Relaxed structures from a DFT study of these cases:
- tricarbonyl(trimethylenemethane)ruthenium adsorbed on amorphous Si3N4 with 4.3 F and 4.3 NH per nm²
- the reaction N-H* + Ru(tmm)(CO)3 → N-Ru(CO)3(tmm·H)* (Ru(tmm)(CO)3 = tricarbonyl(trimethylenemethane)ruthenium) on amorphous Si3N4 with 4.3 F and 4.3 NH per nm²
- the reaction Ru(tmm)(CO)3 → Ru(tmm)(CO)2* + CO (Ru(tmm)(CO)3 = tricarbonyl(trimethylenemethane)ruthenium) on amorphous Si3N4 with 4.3 F and 4.3 NH per nm²
- the reaction Ru(tmm)(CO)3 → RuC7H6O3* (in which the surface's Si-N bond parts; Ru(tmm)(CO)3 = tricarbonyl(trimethylenemethane)ruthenium) on amorphous Si3N4 with 4.3 F and 4.3 NH per nm²

They can include metastable forms and reference structures, such as a clean host or a free molecule. Learned potentials proposed many of the starting structures, and made any amorphous part.

A slab (C7F5H24N41O3RuSi31), relaxed in r2SCAN+rVV10 with the first 39 atoms held:
112
Lattice="10.7284 0 0 0.5929 10.8538 0 0 0 30" pbc="T T F"
H 2.188 4.547 6
H 5.754 2.33 6.18
H 10.494 4.26 6.169
H 3.997 7.335 6.398
H 6.981 8.052 6.418
H 3.483 2.948 6.589
H 6.258 10.457 6.727
H 5.228 4.858 6.786
Si 1.007 4.578 6.898
H 1.956 8.568 7.009
H 10.335 1.802 7.178
N 3.734 6.919 7.282
Si 5.192 1.868 7.478
N 3.711 2.662 7.536
N 8.811 6.255 7.483
H 2.967 10.382 7.474
N 5.474 0.144 7.553
H 8.732 0.884 7.606
H 11.187 8.916 7.608
N 0.959 6.191 7.706
Si 7.428 7.49 7.714
N 8.138 0.096 7.828
Si 4.791 5.75 7.882
Si 2.231 7.385 7.867
N 10.335 8.554 8.019
N 1.193 3.546 8.276
Si 10.277 6.88 8.401
N 3.258 10.443 8.433
Si 10.619 2.415 8.501
N 6.178 6.616 8.522
Si 6.696 0.455 8.708
N 6.376 2.136 8.84
Si 2.89 3.427 8.774
Si 9.291 9.658 8.783
Si 8.696 4.95 8.914
N 7.897 8.588 8.904
N 9.094 3.269 8.985
N 3.942 4.813 9.137
N 2.371 7.853 9.543
Si 2.268 0.8 9.617
N 0.544 1.14 9.56
Si 3.482 9.264 9.638
Si 7.495 3.032 9.817
N 9.793 5.96 9.791
N 7.269 4.739 9.884
N 3.086 2.27 10.003
N 4.98 8.643 10.031
Si 6.64 8.917 10.038
Si 6.419 6.198 10.21
N 7.106 10.531 10.346
N 9.646 10.516 10.312
Si 3.925 5.094 10.828
N 3.427 10.567 10.809
Si 10.53 0.254 10.892
Si 1.955 7.074 11.113
N 7.058 7.576 11.068
N 5.005 6.296 11.233
N 2.299 5.341 11.291
N 7.787 2.445 11.419
Si 10.017 5.752 11.458
Si 8.429 10.331 11.515
Si 3.662 2.457 11.632
N 4.653 3.802 11.637
Si 4.684 7.948 11.638
N 0.965 9.675 11.611
N 11.096 7.055 11.747
N 10.492 4.106 11.819
N 4.749 1.268 12.221
Si 9.423 2.74 12.232
N 3.025 7.997 12.151
N 10.484 1.357 12.256
Si 1.421 4.237 12.337
Si 4.375 10.707 12.268
Si 10.636 8.572 12.438
N 8.954 8.86 12.369
Si 6.466 1.746 12.488
N 8.705 6.02 12.533
Si 7.925 7.511 12.502
N 2.212 2.711 12.569
H 4.979 4.093 12.555
N 5.273 9.272 12.62
N 7.383 0.384 12.891
Si 2.125 9.365 12.865
Si 1.274 1.398 13.212
H 8.644 5.407 13.336
N 2.928 10.844 13.314
H 5.492 9.132 13.6
F 6.318 2.772 13.694
F 8.981 3.049 13.73
F 1.368 4.919 13.785
F 7.05 7.564 13.842
H 7.967 10.747 13.772
N 0.848 8.806 13.877
H 5.248 6.026 14.001
H 3.584 5.239 14.152
C 4.535 5.481 14.607
H 0.918 8.158 14.647
F 0.807 1.791 14.671
C 5.037 4.651 15.66
H 6.925 5.713 15.741
O 5.356 9.084 15.92
H 3.088 3.794 16.07
C 4.954 8.057 16.24
C 6.193 5.167 16.322
C 4.036 4.087 16.506
C 2.43 6.718 16.548
O 1.303 6.913 16.463
Ru 4.292 6.319 16.658
H 6.561 4.657 17.203
H 4.344 3.552 17.396
C 4.438 6.441 18.567
O 4.549 6.482 19.703

A slab (C7F5H24N41O3RuSi31), relaxed in r2SCAN+rVV10 with the first 39 atoms held:
112
Lattice="10.7284 0 0 0.5929 10.8538 0 0 0 30" pbc="T T F"
H 2.188 4.547 6
H 5.754 2.33 6.18
H 10.494 4.26 6.169
H 3.997 7.335 6.398
H 6.981 8.052 6.418
H 3.483 2.948 6.589
H 6.258 10.457 6.727
H 5.228 4.858 6.786
Si 1.007 4.578 6.898
H 1.956 8.568 7.009
H 10.335 1.802 7.178
N 3.734 6.919 7.282
Si 5.192 1.868 7.478
N 3.711 2.662 7.536
N 8.811 6.255 7.483
H 2.967 10.382 7.474
N 5.474 0.144 7.553
H 8.732 0.884 7.606
H 11.187 8.916 7.608
N 0.959 6.191 7.706
Si 7.428 7.49 7.714
N 8.138 0.096 7.828
Si 4.791 5.75 7.882
Si 2.231 7.385 7.867
N 10.335 8.554 8.019
N 1.193 3.546 8.276
Si 10.277 6.88 8.401
N 3.258 10.443 8.433
Si 10.619 2.415 8.501
N 6.178 6.616 8.522
Si 6.696 0.455 8.708
N 6.376 2.136 8.84
Si 2.89 3.427 8.774
Si 9.291 9.658 8.783
Si 8.696 4.95 8.914
N 7.897 8.588 8.904
N 9.094 3.269 8.985
N 3.942 4.813 9.137
N 2.371 7.853 9.543
Si 2.268 0.8 9.617
N 0.544 1.14 9.561
Si 3.482 9.264 9.638
Si 7.495 3.032 9.817
N 9.793 5.961 9.791
N 7.269 4.739 9.884
N 3.087 2.27 10.003
N 4.98 8.644 10.032
Si 6.64 8.917 10.038
Si 6.419 6.198 10.21
N 7.106 10.531 10.347
N 9.646 10.515 10.313
Si 3.925 5.094 10.828
N 3.427 10.567 10.809
Si 10.53 0.254 10.893
Si 1.955 7.074 11.113
N 7.058 7.576 11.069
N 5.005 6.296 11.233
N 2.299 5.341 11.291
N 7.787 2.445 11.419
Si 10.017 5.752 11.458
Si 8.429 10.33 11.515
Si 3.662 2.457 11.631
N 4.654 3.802 11.637
Si 4.684 7.947 11.638
N 0.965 9.675 11.612
N 11.095 7.055 11.746
N 10.492 4.105 11.818
N 4.749 1.268 12.221
Si 9.422 2.74 12.232
N 3.024 7.997 12.151
N 10.484 1.357 12.257
Si 1.421 4.237 12.336
Si 4.375 10.707 12.269
Si 10.636 8.571 12.439
N 8.954 8.859 12.369
Si 6.466 1.746 12.488
N 8.705 6.019 12.533
Si 7.925 7.511 12.502
N 2.212 2.712 12.569
H 4.979 4.093 12.555
N 5.272 9.271 12.622
N 7.382 0.383 12.89
Si 2.125 9.365 12.865
Si 1.274 1.399 13.213
H 8.645 5.408 13.337
N 2.928 10.844 13.315
H 5.49 9.13 13.602
F 6.318 2.771 13.694
F 8.981 3.049 13.73
F 1.365 4.92 13.785
F 7.05 7.562 13.843
H 7.972 10.75 13.774
N 0.848 8.805 13.877
H 5.247 6.025 14.008
H 3.578 5.245 14.142
C 4.528 5.478 14.604
H 0.918 8.158 14.648
F 0.81 1.794 14.672
C 5.019 4.634 15.65
H 6.913 5.684 15.752
O 5.362 9.058 15.944
H 3.064 3.782 16.041
C 6.174 5.136 16.324
C 4.955 8.032 16.258
C 4.011 4.067 16.485
C 2.419 6.705 16.545
O 1.293 6.904 16.456
Ru 4.278 6.296 16.661
H 6.535 4.617 17.203
H 4.31 3.522 17.371
C 4.415 6.393 18.572
O 4.522 6.417 19.709

A slab (C7F5H24N41O3RuSi31), relaxed in r2SCAN+rVV10 with the first 39 atoms held:
112
Lattice="10.7284 0 0 0.5929 10.8538 0 0 0 30" pbc="T T F"
H 2.188 4.547 6
H 5.754 2.33 6.18
H 10.494 4.26 6.169
H 3.997 7.335 6.398
H 6.981 8.052 6.418
H 3.483 2.948 6.589
H 6.258 10.457 6.727
H 5.228 4.858 6.786
Si 1.007 4.578 6.898
H 1.956 8.568 7.009
H 10.335 1.802 7.178
N 3.734 6.919 7.282
Si 5.192 1.868 7.478
N 3.711 2.662 7.536
N 8.811 6.255 7.483
H 2.967 10.382 7.474
N 5.474 0.144 7.553
H 8.732 0.884 7.606
H 11.187 8.916 7.608
N 0.959 6.191 7.706
Si 7.428 7.49 7.714
N 8.138 0.096 7.828
Si 4.791 5.75 7.882
Si 2.231 7.385 7.867
N 10.335 8.554 8.019
N 1.193 3.546 8.276
Si 10.277 6.88 8.401
N 3.258 10.443 8.433
Si 10.619 2.415 8.501
N 6.178 6.616 8.522
Si 6.696 0.455 8.708
N 6.376 2.136 8.84
Si 2.89 3.427 8.774
Si 9.291 9.658 8.783
Si 8.696 4.95 8.914
N 7.897 8.588 8.904
N 9.094 3.269 8.985
N 3.942 4.813 9.137
N 2.371 7.853 9.543
Si 2.27 0.802 9.616
N 0.546 1.139 9.56
Si 3.482 9.265 9.639
Si 7.496 3.032 9.815
N 9.791 5.962 9.792
N 7.269 4.739 9.884
N 3.09 2.272 10.003
N 4.982 8.645 10.032
Si 6.642 8.917 10.04
Si 6.42 6.199 10.212
N 7.108 10.531 10.348
N 9.649 10.513 10.311
Si 3.924 5.096 10.828
N 3.426 10.569 10.809
Si 10.531 0.252 10.893
Si 1.953 7.073 11.109
N 7.058 7.578 11.073
N 5.006 6.295 11.235
N 2.297 5.34 11.29
N 7.786 2.443 11.415
Si 10.011 5.75 11.46
Si 8.433 10.328 11.516
Si 3.659 2.458 11.635
Si 4.684 7.947 11.635
N 0.961 9.675 11.622
N 4.645 3.807 11.651
N 11.095 7.05 11.746
N 10.487 4.103 11.813
N 3.023 8.002 12.137
N 4.75 1.269 12.218
Si 9.421 2.735 12.229
N 10.484 1.354 12.254
Si 1.415 4.231 12.329
Si 4.372 10.71 12.269
Si 10.64 8.565 12.443
N 8.96 8.861 12.372
Si 6.466 1.745 12.482
N 8.703 6.019 12.539
Si 7.929 7.513 12.506
N 2.204 2.707 12.563
H 4.98 4.099 12.564
N 5.268 9.272 12.622
N 7.379 0.381 12.888
Si 2.129 9.361 12.865
Si 1.272 1.396 13.216
N 2.928 10.841 13.315
H 8.655 5.43 13.362
H 5.487 9.125 13.599
F 6.324 2.777 13.686
F 8.983 3.028 13.728
F 1.354 4.91 13.779
H 8.001 10.766 13.78
F 7.065 7.59 13.853
N 0.862 8.782 13.882
H 3.428 5.755 14.085
H 5.017 6.686 14.181
H 0.968 8.1 14.62
F 0.796 1.785 14.671
C 4.185 6.226 14.696
O 3.917 2.292 15.464
O 7.77 4.956 15.542
C 4.281 3.31 15.838
C 6.683 4.92 15.9
C 3.801 6.752 15.971
H 2.059 5.463 16.108
H 5.709 7.743 16.267
Ru 4.859 5.03 16.452
C 2.828 5.975 16.674
C 4.881 7.252 16.763
H 2.583 6.245 17.693
H 4.685 7.557 17.784
C 5.112 4.527 18.283
O 5.25 4.258 19.386

A slab (C7F5H24N41O3RuSi31), relaxed in r2SCAN+rVV10 with the first 39 atoms held:
112
Lattice="10.7284 0 0 0.5929 10.8538 0 0 0 30" pbc="T T F"
H 2.188 4.547 6
H 5.754 2.33 6.18
H 10.494 4.26 6.169
H 3.997 7.335 6.398
H 6.981 8.052 6.418
H 3.483 2.948 6.589
H 6.258 10.457 6.727
H 5.228 4.858 6.786
Si 1.007 4.578 6.898
H 1.956 8.568 7.009
H 10.335 1.802 7.178
N 3.734 6.919 7.282
Si 5.192 1.868 7.478
N 3.711 2.662 7.536
N 8.811 6.255 7.483
H 2.967 10.382 7.474
N 5.474 0.144 7.553
H 8.732 0.884 7.606
H 11.187 8.916 7.608
N 0.959 6.191 7.706
Si 7.428 7.49 7.714
N 8.138 0.096 7.828
Si 4.791 5.75 7.882
Si 2.231 7.385 7.867
N 10.335 8.554 8.019
N 1.193 3.546 8.276
Si 10.277 6.88 8.401
N 3.258 10.443 8.433
Si 10.619 2.415 8.501
N 6.178 6.616 8.522
Si 6.696 0.455 8.708
N 6.376 2.136 8.84
Si 2.89 3.427 8.774
Si 9.291 9.658 8.783
Si 8.696 4.95 8.914
N 7.897 8.588 8.904
N 9.094 3.269 8.985
N 3.942 4.813 9.137
N 2.371 7.853 9.543
Si 2.27 0.802 9.616
N 0.545 1.139 9.56
Si 3.482 9.265 9.639
Si 7.496 3.032 9.815
N 9.791 5.962 9.792
N 7.269 4.739 9.884
N 3.089 2.272 10.003
N 4.982 8.645 10.031
Si 6.642 8.917 10.039
Si 6.42 6.199 10.212
N 7.109 10.531 10.348
N 9.649 10.512 10.311
Si 3.924 5.096 10.828
N 3.426 10.57 10.809
Si 10.531 0.252 10.893
Si 1.953 7.072 11.109
N 7.058 7.578 11.073
N 5.006 6.295 11.235
N 2.297 5.339 11.29
N 7.786 2.442 11.415
Si 10.01 5.75 11.46
Si 8.433 10.327 11.516
Si 3.659 2.458 11.635
Si 4.684 7.947 11.635
N 0.962 9.675 11.623
N 4.645 3.807 11.65
N 11.095 7.05 11.746
N 10.486 4.102 11.812
N 3.024 8.002 12.136
N 4.75 1.269 12.218
Si 9.421 2.735 12.229
N 10.484 1.354 12.254
Si 1.414 4.23 12.328
Si 4.372 10.71 12.269
Si 10.64 8.564 12.443
N 8.96 8.86 12.372
Si 6.466 1.744 12.482
N 8.703 6.019 12.539
Si 7.929 7.513 12.506
N 2.205 2.707 12.563
H 4.981 4.099 12.563
N 5.268 9.273 12.62
N 7.378 0.38 12.888
Si 2.13 9.36 12.866
Si 1.272 1.396 13.216
N 2.928 10.841 13.315
H 8.652 5.43 13.362
H 5.495 9.127 13.596
F 6.325 2.776 13.686
F 8.983 3.028 13.728
F 1.35 4.908 13.779
H 8.008 10.77 13.781
F 7.062 7.59 13.851
N 0.862 8.781 13.883
H 3.406 5.767 14.09
H 4.992 6.702 14.185
H 0.969 8.099 14.621
F 0.798 1.785 14.671
C 4.161 6.24 14.701
O 3.916 2.301 15.466
O 7.743 4.98 15.518
C 4.271 3.322 15.842
C 6.661 4.939 15.892
C 3.777 6.766 15.976
H 2.04 5.472 16.117
H 5.685 7.759 16.268
Ru 4.839 5.045 16.456
C 2.809 5.985 16.681
C 4.859 7.267 16.766
H 2.567 6.254 17.702
H 4.664 7.573 17.787
C 5.091 4.54 18.286
O 5.218 4.274 19.391

A slab (C7F5H24N41O3RuSi31), relaxed in r2SCAN+rVV10 with the first 39 atoms held:
112
Lattice="10.7284 0 0 0.5929 10.8538 0 0 0 30" pbc="T T F"
H 2.188 4.547 6
H 5.754 2.33 6.18
H 10.494 4.26 6.169
H 3.997 7.335 6.398
H 6.981 8.052 6.418
H 3.483 2.948 6.589
H 6.258 10.457 6.727
H 5.228 4.858 6.786
Si 1.007 4.578 6.898
H 1.956 8.568 7.009
H 10.335 1.802 7.178
N 3.734 6.919 7.282
Si 5.192 1.868 7.478
N 3.711 2.662 7.536
N 8.811 6.255 7.483
H 2.967 10.382 7.474
N 5.474 0.144 7.553
H 8.732 0.884 7.606
H 11.187 8.916 7.608
N 0.959 6.191 7.706
Si 7.428 7.49 7.714
N 8.138 0.096 7.828
Si 4.791 5.75 7.882
Si 2.231 7.385 7.867
N 10.335 8.554 8.019
N 1.193 3.546 8.276
Si 10.277 6.88 8.401
N 3.258 10.443 8.433
Si 10.619 2.415 8.501
N 6.178 6.616 8.522
Si 6.696 0.455 8.708
N 6.376 2.136 8.84
Si 2.89 3.427 8.774
Si 9.291 9.658 8.783
Si 8.696 4.95 8.914
N 7.897 8.588 8.904
N 9.094 3.269 8.985
N 3.942 4.813 9.137
N 2.371 7.853 9.543
Si 2.242 0.8 9.617
N 0.523 1.116 9.594
Si 3.471 9.267 9.636
Si 7.499 3.032 9.812
N 9.794 5.974 9.8
N 7.266 4.736 9.875
N 3.075 2.268 10.001
N 4.98 8.677 10.013
Si 6.639 8.921 10.021
Si 6.397 6.183 10.198
N 7.126 10.534 10.33
N 9.706 10.434 10.353
Si 3.898 5.113 10.823
N 3.361 10.555 10.818
Si 10.544 0.222 11.006
N 7.002 7.569 11.05
Si 1.945 7.103 11.122
N 4.984 6.303 11.213
N 2.276 5.374 11.28
N 7.807 2.45 11.407
Si 10.015 5.773 11.473
Si 8.418 10.323 11.51
Si 3.662 2.479 11.624
N 4.639 3.831 11.632
Si 4.712 7.958 11.611
N 10.5 4.137 11.838
N 11.091 7.095 11.784
N 0.866 9.696 12.047
N 3.045 8.034 12.092
N 4.775 1.287 12.16
Si 9.438 2.769 12.237
Si 4.394 10.741 12.239
N 10.512 1.404 12.277
N 8.833 8.842 12.33
Si 1.431 4.276 12.359
Si 6.485 1.765 12.473
H 4.968 4.116 12.549
N 8.683 6.03 12.526
Si 7.837 7.486 12.494
N 2.228 2.754 12.575
Si 10.481 8.504 12.573
N 5.271 9.294 12.607
N 7.398 0.402 12.88
Si 2.279 9.361 12.965
Si 1.313 1.441 13.231
N 2.401 0.062 13.3
H 8.631 5.425 13.337
H 5.466 9.145 13.591
F 6.306 2.8 13.663
F 8.967 3.072 13.724
F 1.395 4.976 13.787
F 6.951 7.5 13.82
H 7.964 10.77 13.764
N 10.524 8.33 14.32
O 1.977 8.674 14.431
F 0.833 1.793 14.689
H 9.667 8.177 14.837
C 0.868 8.4 15.135
H 9.633 6.189 16.238
H 1.221 5.447 16.257
Ru 0.821 8.15 17.113
C 1.361 5.972 17.193
C 9.809 6.744 17.157
C 2.572 8.823 17.34
O 3.655 9.196 17.444
C 10.593 9.757 17.434
O 9.97 10.709 17.599
H 2.286 5.77 17.721
H 8.92 7.1 17.665
C 10.937 6.346 17.954
C 0.457 7.13 19.116
H 1.359 6.952 19.686
H 10.343 7.535 19.663

A slab (C7F5H24N41O3RuSi31), relaxed in r2SCAN+rVV10 with the first 39 atoms held:
112
Lattice="10.7284 0 0 0.5929 10.8538 0 0 0 30" pbc="T T F"
H 2.188 4.547 6
H 5.754 2.33 6.18
H 10.494 4.26 6.169
H 3.997 7.335 6.398
H 6.981 8.052 6.418
H 3.483 2.948 6.589
H 6.258 10.457 6.727
H 5.228 4.858 6.786
Si 1.007 4.578 6.898
H 1.956 8.568 7.009
H 10.335 1.802 7.178
N 3.734 6.919 7.282
Si 5.192 1.868 7.478
N 3.711 2.662 7.536
N 8.811 6.255 7.483
H 2.967 10.382 7.474
N 5.474 0.144 7.553
H 8.732 0.884 7.606
H 11.187 8.916 7.608
N 0.959 6.191 7.706
Si 7.428 7.49 7.714
N 8.138 0.096 7.828
Si 4.791 5.75 7.882
Si 2.231 7.385 7.867
N 10.335 8.554 8.019
N 1.193 3.546 8.276
Si 10.277 6.88 8.401
N 3.258 10.443 8.433
Si 10.619 2.415 8.501
N 6.178 6.616 8.522
Si 6.696 0.455 8.708
N 6.376 2.136 8.84
Si 2.89 3.427 8.774
Si 9.291 9.658 8.783
Si 8.696 4.95 8.914
N 7.897 8.588 8.904
N 9.094 3.269 8.985
N 3.942 4.813 9.137
N 2.371 7.853 9.543
Si 2.267 0.799 9.618
N 0.542 1.14 9.563
Si 3.482 9.263 9.637
Si 7.495 3.033 9.818
N 9.793 5.96 9.793
N 7.268 4.738 9.881
N 3.088 2.269 10.001
N 4.98 8.641 10.027
Si 6.639 8.916 10.037
Si 6.421 6.198 10.211
N 7.105 10.53 10.346
N 9.645 10.51 10.315
Si 3.924 5.099 10.827
N 3.423 10.566 10.81
Si 10.524 0.257 10.896
Si 1.953 7.072 11.111
N 7.063 7.577 11.064
N 5.008 6.295 11.238
N 2.296 5.342 11.28
N 7.785 2.451 11.423
Si 10.012 5.754 11.461
Si 8.426 10.323 11.517
Si 3.661 2.459 11.63
N 4.648 3.806 11.641
Si 4.685 7.946 11.635
N 0.954 9.681 11.629
N 10.495 4.112 11.833
N 11.094 7.055 11.75
N 3.024 7.997 12.146
N 4.748 1.27 12.218
Si 9.422 2.748 12.235
N 10.48 1.361 12.26
Si 1.429 4.247 12.345
Si 4.375 10.709 12.268
Si 10.634 8.566 12.448
N 8.951 8.857 12.386
Si 6.464 1.742 12.488
N 8.691 6.012 12.528
Si 7.914 7.507 12.507
N 2.211 2.714 12.563
H 4.991 4.095 12.551
N 5.269 9.273 12.611
N 7.38 0.38 12.888
Si 2.13 9.364 12.86
Si 1.277 1.405 13.207
N 2.926 10.846 13.312
H 8.694 5.453 13.372
H 5.504 9.139 13.587
F 6.315 2.76 13.705
F 8.978 3.044 13.736
F 1.404 4.938 13.783
F 7.006 7.556 13.823
H 7.984 10.746 13.772
N 0.866 8.783 13.888
H 0.978 8.057 14.583
F 0.815 1.798 14.668
H 10.422 10.77 15.243
H 8.478 1.162 15.34
O 9.381 7.236 15.521
O 5.792 10.227 15.529
C 9.048 0.383 15.831
C 8.985 8.172 16.053
C 6.772 10.025 16.096
Ru 8.426 9.74 16.988
C 9.19 0.445 17.25
H 0.538 9.722 17.298
H 7.417 1.668 17.492
C 10.453 10.185 17.843
C 8.032 0.904 17.951
C 7.716 8.839 18.525
H 10.494 10.111 18.922
H 8.028 0.874 19.034
O 7.306 8.328 19.462

A slab (C6F5H24N41O2RuSi31), relaxed in r2SCAN+rVV10 with the first 39 atoms held:
110
Lattice="10.7284 0 0 0.5929 10.8538 0 0 0 30" pbc="T T F"
H 2.188 4.547 6
H 5.754 2.33 6.18
H 10.494 4.261 6.169
H 3.997 7.335 6.398
H 6.981 8.052 6.417
H 3.483 2.948 6.589
H 6.258 10.457 6.727
H 5.228 4.859 6.786
Si 1.007 4.577 6.898
H 1.956 8.568 7.009
H 10.335 1.802 7.178
N 3.734 6.919 7.282
Si 5.192 1.868 7.478
N 3.711 2.662 7.536
N 8.811 6.255 7.483
H 2.967 10.382 7.474
N 5.474 0.144 7.553
H 8.732 0.884 7.606
H 11.187 8.916 7.608
N 0.959 6.191 7.706
Si 7.428 7.49 7.714
N 8.138 0.096 7.828
Si 4.791 5.75 7.882
Si 2.231 7.385 7.867
N 10.335 8.554 8.019
N 1.193 3.546 8.275
Si 10.277 6.88 8.401
N 3.258 10.443 8.433
Si 10.619 2.415 8.501
N 6.178 6.616 8.522
Si 6.697 0.455 8.707
N 6.376 2.136 8.839
Si 2.889 3.427 8.774
Si 9.291 9.658 8.783
Si 8.696 4.95 8.914
N 7.897 8.588 8.904
N 9.094 3.269 8.985
N 3.942 4.813 9.137
N 2.371 7.853 9.543
Si 2.264 0.802 9.615
N 0.542 1.132 9.555
Si 3.474 9.267 9.643
Si 7.494 3.033 9.814
N 9.795 5.959 9.792
N 7.268 4.738 9.88
N 3.089 2.268 9.997
N 4.976 8.651 10.021
Si 6.639 8.918 10.036
Si 6.422 6.198 10.209
N 7.11 10.531 10.348
N 9.653 10.49 10.316
Si 3.922 5.098 10.826
N 3.401 10.575 10.829
Si 10.53 0.242 10.888
Si 1.951 7.071 11.111
N 7.059 7.577 11.063
N 5.007 6.295 11.229
N 2.293 5.341 11.277
N 7.784 2.451 11.415
Si 10.016 5.754 11.461
Si 8.43 10.32 11.521
Si 3.665 2.456 11.624
N 4.642 3.809 11.646
Si 4.684 7.942 11.622
N 11.092 7.06 11.744
N 0.971 9.684 11.652
N 10.497 4.11 11.828
N 3.028 7.989 12.149
N 4.757 1.269 12.203
N 10.473 1.358 12.231
Si 9.417 2.747 12.224
Si 1.429 4.245 12.342
Si 4.395 10.708 12.261
N 8.95 8.854 12.387
Si 6.471 1.748 12.492
N 8.702 6.018 12.532
Si 7.913 7.506 12.507
Si 10.634 8.567 12.457
N 2.209 2.703 12.551
H 4.977 4.092 12.561
N 5.277 9.267 12.586
N 7.388 0.385 12.887
Si 2.138 9.336 12.895
Si 1.246 1.421 13.185
H 8.633 5.406 13.334
N 2.95 10.839 13.366
H 5.453 9.128 13.572
F 6.308 2.774 13.693
F 8.968 3.04 13.72
F 1.409 4.929 13.78
F 7.012 7.542 13.824
H 8.026 10.788 13.787
N 0.856 8.777 13.896
F 0.704 1.873 14.598
H 0.945 8.123 14.66
H 6.415 9.756 14.863
H 4.549 7.973 15.034
Ru 3.667 10.709 15.63
C 5.902 10.256 15.676
C 3.296 1.723 15.809
C 4.187 8.524 15.896
O 3.512 2.835 15.999
H 5.885 0.198 16.136
C 1.899 10.618 16.28
H 3.502 7.969 16.527
C 5.055 9.475 16.525
O 0.892 10.529 16.825
C 4.45 10.223 17.586
H 4.426 0.166 18.049
H 3.729 9.731 18.227

A slab (C7F5H24N41O3RuSi31), relaxed in r2SCAN+rVV10 with the first 39 atoms held:
112
Lattice="10.7284 0 0 0.5929 10.8538 0 0 0 30" pbc="T T F"
H 2.188 4.547 6
H 5.754 2.33 6.18
H 10.494 4.26 6.169
H 3.997 7.335 6.398
H 6.981 8.052 6.418
H 3.483 2.948 6.589
H 6.258 10.457 6.727
H 5.228 4.858 6.786
Si 1.007 4.578 6.898
H 1.956 8.568 7.009
H 10.335 1.802 7.178
N 3.734 6.919 7.282
Si 5.192 1.868 7.478
N 3.711 2.662 7.536
N 8.811 6.255 7.483
H 2.967 10.382 7.474
N 5.474 0.144 7.553
H 8.732 0.884 7.606
H 11.187 8.916 7.608
N 0.959 6.191 7.706
Si 7.428 7.49 7.714
N 8.138 0.096 7.828
Si 4.791 5.75 7.882
Si 2.231 7.385 7.867
N 10.335 8.554 8.019
N 1.193 3.546 8.275
Si 10.277 6.88 8.401
N 3.258 10.443 8.433
Si 10.619 2.415 8.501
N 6.178 6.616 8.522
Si 6.696 0.455 8.708
N 6.376 2.136 8.839
Si 2.89 3.427 8.774
Si 9.291 9.658 8.783
Si 8.696 4.95 8.914
N 7.897 8.588 8.904
N 9.094 3.269 8.985
N 3.942 4.813 9.137
N 2.371 7.853 9.543
Si 2.242 0.801 9.617
N 0.523 1.117 9.594
Si 3.47 9.267 9.636
Si 7.499 3.032 9.812
N 9.794 5.975 9.801
N 7.266 4.736 9.875
N 3.075 2.268 10.001
N 4.981 8.678 10.012
Si 6.639 8.921 10.02
Si 6.397 6.183 10.198
N 7.125 10.534 10.329
N 9.705 10.436 10.352
Si 3.897 5.113 10.823
N 3.361 10.556 10.818
Si 10.544 0.223 11.004
Si 1.945 7.103 11.122
N 7 7.57 11.051
N 4.984 6.303 11.212
N 2.276 5.373 11.28
N 7.807 2.45 11.407
Si 10.015 5.774 11.474
Si 8.418 10.325 11.509
Si 3.661 2.479 11.624
N 4.638 3.831 11.633
Si 4.714 7.958 11.61
N 10.499 4.138 11.84
N 11.091 7.096 11.788
N 0.866 9.697 12.044
N 3.047 8.035 12.088
N 4.775 1.287 12.161
Si 9.438 2.769 12.238
Si 4.394 10.74 12.239
N 10.511 1.404 12.277
N 8.833 8.844 12.329
Si 1.431 4.276 12.361
Si 6.485 1.766 12.473
H 4.966 4.117 12.55
N 8.681 6.03 12.526
Si 7.837 7.487 12.494
N 2.227 2.753 12.575
Si 10.481 8.506 12.575
N 5.271 9.293 12.607
N 7.399 0.403 12.88
Si 2.279 9.36 12.96
Si 1.312 1.44 13.231
N 2.401 0.061 13.301
H 8.631 5.427 13.338
H 5.457 9.14 13.593
F 6.305 2.799 13.664
F 8.966 3.072 13.724
F 1.398 4.975 13.789
F 6.953 7.502 13.822
H 7.952 10.763 13.759
N 10.522 8.341 14.324
O 1.977 8.662 14.42
F 0.832 1.79 14.69
H 9.665 8.206 14.845
C 0.872 8.387 15.131
H 0.48 5.424 16.202
H 9.158 6.722 16.376
C 0.817 5.866 17.132
Ru 0.869 8.108 17.105
C 2.74 8.313 17.212
O 3.887 8.412 17.231
C 9.55 7.206 17.268
C 11.15 9.907 17.534
H 1.689 5.409 17.584
O 10.26 0.131 17.791
H 8.826 7.774 17.84
C 10.587 6.509 17.978
C 11.112 7.17 19.124
H 1.246 6.749 19.624
H 10.447 7.768 19.733
